Relaxed structures from a DFT study of these cases:
- bulk tetragonal (P4mm) BaTiO3; stress-free
- bulk fcc Pt; stress-free
- a shorted capacitor of tetragonal (P4mm) BaTiO3 (001) between Pt(001) electrodes; 9 cation planes thick, ending in BaO, fcc Pt strained to fit the film, abrupt single-domain model

They can include metastable forms, forms that only their symmetry keeps from distorting, and reference structures, such as a clean host or a free molecule. Many lattices were held, and may come from another functional. Learned potentials proposed many of the starting structures, and made any amorphous part.

A periodic stack of film and electrode (5 Ba, 13 O, 10 Pt and 4 Ti atoms), relaxed in r2SCAN+rVV10 with its third lattice vector free:
32
Lattice="3.9652 0 0 0 3.9652 0 0 0 29.8783" pbc="T T T"
Ba 0 0 0.054
O 1.983 0 1.939
O 0 1.983 1.939
Ti 1.983 1.983 2.085
O 1.983 1.983 3.899
Ba 0 0 4.072
O 1.983 0 6.016
O 0 1.983 6.016
Ti 1.983 1.983 6.186
O 1.983 1.983 7.999
Ba 0 0 8.164
O 1.983 0 10.108
O 0 1.983 10.108
Ti 1.983 1.983 10.277
O 1.983 1.983 12.088
Ba 0 0 12.26
O 1.983 0 14.225
O 0 1.983 14.225
Ti 1.983 1.983 14.384
O 1.983 1.983 16.169
Ba 0 0 16.365
Pt 0 0 19.492
Pt 1.983 1.983 19.457
Pt 1.983 0 21.388
Pt 0 1.983 21.388
Pt 0 0 23.341
Pt 1.983 1.983 23.304
Pt 1.983 0 25.259
Pt 0 1.983 25.259
Pt 0 0 27.029
Pt 1.983 1.983 27.47
O 1.983 1.983 29.553
